Relaxed structures: P21/m MoTe2(001) on Fm-3m Ir2P(110)

5 cells of MoTe2(001) on 5 of Ir2P(110), with [120] along [1-11]; the film is strained by +2.0% and −4.2% in the plane and +2.1% along its normal. The learned potential PET-MAD placed the film on the substrate, for up to three pairs of terminations. DFT then relaxed up to 6 Å on each side of the interface, with the rest of the substrate held and the rest of the film rigid, and the same atoms of each slab alone.

The interface (60 Ir, 20 Mo, 30 P and 40 Te atoms), relaxed in r2SCAN+rVV10:
150
Lattice="-7.822 5.531 0 -3.911 -11.0619 0 0 0 38.4" pbc="T T F"
Ir -3.908 -9.7 7.589
P -5.863 -8.292 7.572
Ir -7.818 -6.889 7.59
Ir -3.907 -6.889 7.59
Ir -7.819 -4.169 7.589
Ir -3.908 -4.169 7.589
P -9.774 -2.761 7.572
P -5.863 -2.761 7.572
P -1.952 -2.761 7.572
Ir -7.818 -1.358 7.59
Ir -3.907 -1.358 7.59
Ir -7.819 1.362 7.589
Ir -3.908 1.362 7.589
P -5.863 2.77 7.572
Ir -7.818 4.173 7.59
Ir -5.863 -9.677 9.508
Ir -9.775 -6.914 9.511
Ir -5.864 -6.914 9.511
P -11.729 -5.528 9.474
P -7.818 -5.528 9.474
P -3.907 -5.528 9.474
Ir -9.774 -4.146 9.508
Ir -5.863 -4.146 9.508
Ir -1.952 -4.146 9.508
Ir -9.775 -1.383 9.511
Ir -5.864 -1.383 9.511
Ir -1.953 -1.383 9.511
P -7.818 0.003 9.474
P -3.907 0.003 9.474
Ir -5.863 1.384 9.508
Ir -3.909 -9.68 11.444
Ir -7.82 -6.913 11.444
Ir -3.909 -6.913 11.444
Ir -7.82 -4.149 11.444
Ir -3.909 -4.149 11.444
Ir -7.82 -1.382 11.444
Ir -3.909 -1.382 11.444
Ir -7.82 1.382 11.444
Ir -3.909 1.382 11.444
Ir -7.82 4.149 11.444
P -5.864 -8.295 11.46
P -9.775 -2.764 11.46
P -5.864 -2.764 11.46
P -1.953 -2.764 11.46
P -5.864 2.767 11.46
Ir -5.86 -6.915 13.401
P -11.725 -5.535 13.389
P -7.827 -5.535 13.385
P -3.898 -5.524 13.382
Ir -9.763 -4.151 13.394
Ir -5.866 -4.156 13.413
Ir -1.953 -4.141 13.407
Ir -9.78 -1.384 13.39
Ir -5.857 -1.385 13.425
Ir -1.939 -1.374 13.434
P -7.827 0.002 13.369
P -3.91 -0.004 13.412
Ir -5.876 1.379 13.412
Ir -1.964 1.384 13.425
Ir -5.876 4.146 13.403
Ir -3.861 -9.672 15.323
Ir -7.835 -6.944 15.326
Ir -3.889 -6.927 15.325
Ir -3.885 -4.127 15.349
Ir -7.863 -1.424 15.309
Ir -7.839 1.393 15.343
P -5.872 -8.303 15.355
Ir -7.847 -4.147 15.358
P -9.786 -2.771 15.419
P -5.854 -2.777 15.366
P -1.942 -2.727 15.417
Ir -3.897 -1.383 15.401
Ir -3.949 1.373 15.383
P -5.863 2.754 15.402
Ir -7.775 4.13 15.402
P -7.871 -0.063 17.105
P -7.871 -5.565 17.17
P -11.646 -5.478 17.195
P -3.9 -5.52 17.167
Ir -5.837 -9.653 17.261
Ir -5.86 -6.914 17.279
Ir -5.866 -4.205 17.298
Ir -5.889 -1.41 17.315
P -3.931 -0.004 17.306
Ir -1.935 -4.066 17.374
Ir -9.816 -1.329 17.416
Ir -1.935 -1.298 17.395
Ir -5.926 1.378 17.37
Ir -9.763 -4.125 17.47
Ir -5.816 4.101 17.456
Te -5.45 -8.355 19.524
Te -7.724 1.576 19.548
Te -6.8 -1.767 19.709
Te -6.16 -4.967 19.766
Te -0.968 -0.753 19.89
Te -8.999 -7.284 20.116
Te -2.493 -6.319 20.144
Te -9.671 -3.993 20.146
Te -3.302 -3.002 20.18
Te -4.18 0.472 20.383
Mo -6.505 -6.883 21.558
Mo -7.955 -0.256 21.565
Mo -3.782 -8.161 21.708
Mo -7.263 -3.511 21.66
Mo -1.848 1.032 21.681
Mo -8.753 2.839 21.684
Mo -10.856 -5.967 21.777
Mo -4.489 -4.944 21.782
Mo -5.231 -1.597 21.827
Mo -6.15 1.83 21.814
Te -8.411 -5.565 23.133
Te -9.185 -2.211 23.148
Te -2.091 -4.561 23.234
Te -2.805 -1.146 23.177
Te -3.734 2.247 23.235
Te -4.026 -9.951 23.744
Te -4.871 -6.732 23.719
Te -6.351 -0.068 23.748
Te -5.553 -3.423 23.766
Te -7.164 3.297 23.803
Te -8.377 -7.362 26.851
Te -9.159 -4.044 26.851
Te -2.901 -2.938 26.851
Te -9.941 -0.725 26.851
Te -3.683 0.381 26.851
Te -4.87 -8.463 27.439
Te -5.652 -5.145 27.439
Te -6.434 -1.826 27.439
Te -7.216 1.492 27.439
Te -7.998 4.811 27.439
Mo -8.099 -5.54 28.817
Mo -1.842 -4.434 28.817
Mo -8.882 -2.221 28.817
Mo -2.624 -1.115 28.817
Mo -3.406 2.204 28.817
Mo -3.724 -6.466 29.009
Mo -10.764 -4.254 29.009
Mo -4.506 -3.147 29.009
Mo -5.288 0.171 29.009
Mo -6.071 3.49 29.009
Te -6.17 -6.862 30.413
Te -6.952 -3.543 30.413
Te -7.734 -0.225 30.413
Te -1.476 0.881 30.413
Te -8.516 3.094 30.413
Te -9.704 -5.748 30.973
Te -3.447 -4.642 30.973
Te -10.486 -2.429 30.973
Te -4.229 -1.323 30.973
Te -5.011 1.995 30.973

The strained slab of P21/m MoTe2(001) alone (20 Mo and 40 Te atoms), relaxed in r2SCAN+rVV10:
60
Lattice="-7.822 5.531 0 -3.911 -11.0619 0 0 0 25.6" pbc="T T F"
Te -5.478 -8.43 7.145
Te -6.26 -5.112 7.146
Te -7.042 -1.793 7.145
Te -0.785 -0.687 7.146
Te -7.824 1.525 7.145
Te -8.958 -7.342 7.718
Te -2.701 -6.236 7.719
Te -9.74 -4.023 7.719
Te -3.482 -2.917 7.718
Te -4.265 0.402 7.72
Mo -6.519 -6.935 9.108
Mo -7.301 -3.615 9.108
Mo -1.044 -2.51 9.108
Mo -8.084 -0.297 9.108
Mo -1.826 0.81 9.108
Mo -3.859 -8.192 9.302
Mo -10.899 -5.98 9.302
Mo -4.642 -4.872 9.302
Mo -5.423 -1.557 9.301
Mo -6.207 1.766 9.302
Te -8.454 -5.574 10.677
Te -2.197 -4.468 10.677
Te -9.236 -2.255 10.677
Te -2.979 -1.15 10.677
Te -3.761 2.17 10.677
Te -4.129 -10.018 11.266
Te -4.911 -6.699 11.266
Te -5.694 -3.381 11.267
Te -6.475 -0.062 11.265
Te -7.258 3.257 11.267
Te -8.658 -7.432 14.266
Te -2.4 -6.326 14.266
Te -9.44 -4.113 14.266
Te -3.183 -3.007 14.266
Te -3.965 0.311 14.266
Te -5.151 -8.533 14.853
Te -5.933 -5.214 14.853
Te -6.715 -1.896 14.853
Te -0.458 -0.789 14.853
Te -7.497 1.423 14.853
Mo -8.381 -5.609 16.231
Mo -2.123 -4.503 16.231
Mo -9.163 -2.291 16.231
Mo -2.905 -1.185 16.231
Mo -3.687 2.134 16.231
Mo -4.005 -6.536 16.423
Mo -11.045 -4.323 16.423
Mo -4.787 -3.217 16.423
Mo -5.57 0.102 16.423
Mo -6.352 3.42 16.423
Te -6.451 -6.931 17.827
Te -7.233 -3.613 17.827
Te -0.976 -2.507 17.827
Te -8.015 -0.294 17.827
Te -1.758 0.812 17.827
Te -2.946 -8.03 18.387
Te -9.986 -5.818 18.387
Te -3.728 -4.711 18.387
Te -4.51 -1.393 18.387
Te -5.292 1.926 18.387

The interface (60 Ir, 20 Mo, 30 P and 40 Te atoms), relaxed in r2SCAN+rVV10:
150
Lattice="-7.822 5.531 0 -3.911 -11.0619 0 0 0 38.4" pbc="T T F"
Ir -3.908 -9.7 7.585
P -5.863 -8.292 7.568
Ir -7.818 -6.889 7.586
Ir -3.907 -6.889 7.586
Ir -7.819 -4.169 7.585
Ir -3.908 -4.169 7.585
P -9.774 -2.761 7.568
P -5.863 -2.761 7.568
P -1.952 -2.761 7.568
Ir -7.818 -1.358 7.586
Ir -3.907 -1.358 7.586
Ir -7.819 1.362 7.585
Ir -3.908 1.362 7.585
P -5.863 2.77 7.568
Ir -7.818 4.173 7.586
Ir -5.863 -9.677 9.504
Ir -9.775 -6.914 9.506
Ir -5.864 -6.914 9.506
P -11.729 -5.528 9.47
P -7.818 -5.528 9.47
P -3.907 -5.528 9.47
Ir -9.774 -4.146 9.504
Ir -5.863 -4.146 9.504
Ir -1.952 -4.146 9.504
Ir -9.775 -1.383 9.506
Ir -5.864 -1.383 9.506
Ir -1.953 -1.383 9.506
P -7.818 0.003 9.47
P -3.907 0.003 9.47
Ir -5.863 1.384 9.504
Ir -3.909 -9.68 11.439
Ir -7.82 -6.913 11.44
Ir -3.909 -6.913 11.44
Ir -7.82 -4.149 11.439
Ir -3.909 -4.149 11.439
Ir -7.82 -1.382 11.44
Ir -3.909 -1.382 11.44
Ir -7.82 1.382 11.439
Ir -3.909 1.382 11.439
Ir -7.82 4.149 11.44
P -5.864 -8.295 11.456
P -9.775 -2.764 11.456
P -5.864 -2.764 11.456
P -1.953 -2.764 11.456
P -5.864 2.767 11.456
Ir -5.869 -9.676 13.396
Ir -5.854 -6.912 13.421
P -11.724 -5.526 13.38
P -7.826 -5.525 13.385
P -3.907 -5.526 13.408
Ir -5.879 -4.154 13.429
Ir -9.764 -4.143 13.398
Ir -1.961 -4.143 13.42
Ir -9.764 -1.377 13.408
Ir -5.864 -1.388 13.403
Ir -1.952 -1.372 13.409
P -7.812 -0.001 13.364
P -3.919 -0.006 13.378
Ir -5.859 1.387 13.385
Ir -5.877 4.154 13.39
Ir -3.894 -9.648 15.321
Ir -7.867 -6.919 15.319
Ir -7.799 -1.392 15.338
Ir -3.932 -1.403 15.346
Ir -7.776 1.426 15.304
Ir -3.929 1.397 15.32
P -5.857 -8.289 15.35
Ir -3.869 -6.902 15.378
Ir -7.864 -4.129 15.397
Ir -3.921 -4.146 15.397
P -9.777 -2.753 15.397
P -5.875 -2.803 15.413
P -1.963 -2.752 15.363
P -5.854 2.772 15.415
Ir -7.793 4.148 15.354
P -7.768 0.064 17.099
P -7.905 -5.583 17.19
P -11.681 -5.495 17.165
P -3.915 -0.01 17.164
Ir -5.891 -6.939 17.256
P -3.886 -5.527 17.302
Ir -1.928 -4.122 17.31
Ir -1.951 -1.324 17.298
Ir -1.958 1.385 17.273
Ir -5.882 -4.232 17.391
Ir -9.824 -4.101 17.45
Ir -5.883 -1.465 17.369
Ir -9.712 -1.378 17.364
Ir -5.822 1.328 17.413
Ir -5.876 4.125 17.465
Te -6.278 -8.233 19.519
Te -7.912 -1.575 19.543
Te -8.836 1.767 19.702
Te -1.646 -0.56 19.768
Te -6.85 -4.775 19.885
Te -10.555 -3.772 20.108
Te -5.326 0.792 20.137
Te -5.971 3.993 20.14
Te -4.516 -2.525 20.174
Te -3.642 -6 20.378
Mo -5.225 -9.694 21.557
Mo -7.682 0.255 21.563
Mo -5.971 -6.556 21.681
Mo -6.886 -2.838 21.682
Mo -4.035 2.63 21.7
Mo -8.369 3.498 21.66
Mo -8.701 -5.089 21.764
Mo -2.59 -3.928 21.814
Mo -9.491 -1.824 21.804
Mo -3.329 -0.576 21.77
Te -11.139 -5.494 23.127
Te -6.447 2.212 23.148
Te -4.078 -7.77 23.235
Te -5.008 -4.379 23.175
Te -5.72 -0.966 23.228
Te -7.72 -6.639 23.734
Te -9.305 0.07 23.738
Te -2.955 1.206 23.713
Te -8.491 -3.296 23.792
Te -2.276 -2.105 23.754
Te -4.332 -9.503 26.817
Te -5.115 -6.184 26.817
Te -5.897 -2.866 26.817
Te -6.679 0.453 26.817
Te -7.461 3.772 26.817
Te -8.616 -5.089 27.408
Te -2.358 -3.983 27.408
Te -9.398 -1.771 27.408
Te -3.141 -0.664 27.408
Te -3.923 2.654 27.408
Mo -5.388 -8.008 28.785
Mo -6.17 -4.689 28.785
Mo -6.952 -1.371 28.785
Mo -0.695 -0.264 28.785
Mo -7.734 1.948 28.785
Mo -3.508 -5.981 28.983
Mo -10.548 -3.768 28.983
Mo -4.29 -2.662 28.983
Mo -5.073 0.657 28.983
Mo -5.855 3.975 28.983
Te -7.322 -6.693 30.376
Te -8.104 -3.374 30.376
Te -1.847 -2.268 30.376
Te -8.887 -0.056 30.376
Te -2.629 1.05 30.376
Te -3.789 -7.802 30.948
Te -10.828 -5.59 30.948
Te -4.571 -4.484 30.948
Te -5.353 -1.165 30.948
Te -6.135 2.153 30.948

The strained slab of P21/m MoTe2(001) alone (20 Mo and 40 Te atoms), relaxed in r2SCAN+rVV10:
60
Lattice="-7.822 5.531 0 -3.911 -11.0619 0 0 0 25.6" pbc="T T F"
Te -6.439 -8.199 7.151
Te -7.221 -4.882 7.15
Te -8.003 -1.563 7.152
Te -1.745 -0.457 7.152
Te -8.786 1.756 7.15
Te -3.75 -5.973 7.722
Te -10.79 -3.76 7.721
Te -4.532 -2.655 7.722
Te -5.315 0.664 7.721
Te -6.096 3.982 7.723
Mo -5.404 -9.696 9.117
Mo -6.186 -6.377 9.117
Mo -6.968 -3.06 9.117
Mo -0.711 -1.955 9.117
Mo -7.751 0.261 9.117
Mo -8.845 -5.124 9.299
Mo -2.587 -4.019 9.3
Mo -9.626 -1.808 9.3
Mo -3.369 -0.7 9.3
Mo -4.15 2.616 9.3
Te -4.242 -7.742 10.683
Te -11.282 -5.529 10.683
Te -5.024 -4.423 10.683
Te -5.806 -1.104 10.682
Te -6.588 2.214 10.683
Te -7.818 -6.622 11.268
Te -8.599 -3.303 11.27
Te -2.342 -2.197 11.269
Te -9.381 0.015 11.268
Te -3.123 1.121 11.27
Te -4.45 -9.527 14.271
Te -5.232 -6.208 14.271
Te -6.014 -2.89 14.271
Te -6.797 0.429 14.271
Te -7.579 3.748 14.271
Te -8.734 -5.113 14.862
Te -2.476 -4.007 14.862
Te -9.516 -1.795 14.862
Te -3.258 -0.688 14.862
Te -4.04 2.63 14.862
Mo -5.505 -8.032 16.239
Mo -6.288 -4.713 16.239
Mo -7.07 -1.395 16.239
Mo -0.812 -0.288 16.239
Mo -7.852 1.924 16.239
Mo -3.626 -6.005 16.436
Mo -10.665 -3.792 16.436
Mo -4.408 -2.686 16.436
Mo -5.19 0.633 16.436
Mo -5.972 3.951 16.436
Te -7.44 -6.717 17.83
Te -8.222 -3.398 17.83
Te -1.965 -2.292 17.83
Te -9.004 -0.08 17.83
Te -2.747 1.026 17.83
Te -3.906 -7.826 18.402
Te -10.946 -5.614 18.402
Te -4.688 -4.508 18.402
Te -5.471 -1.189 18.402
Te -6.253 2.129 18.402
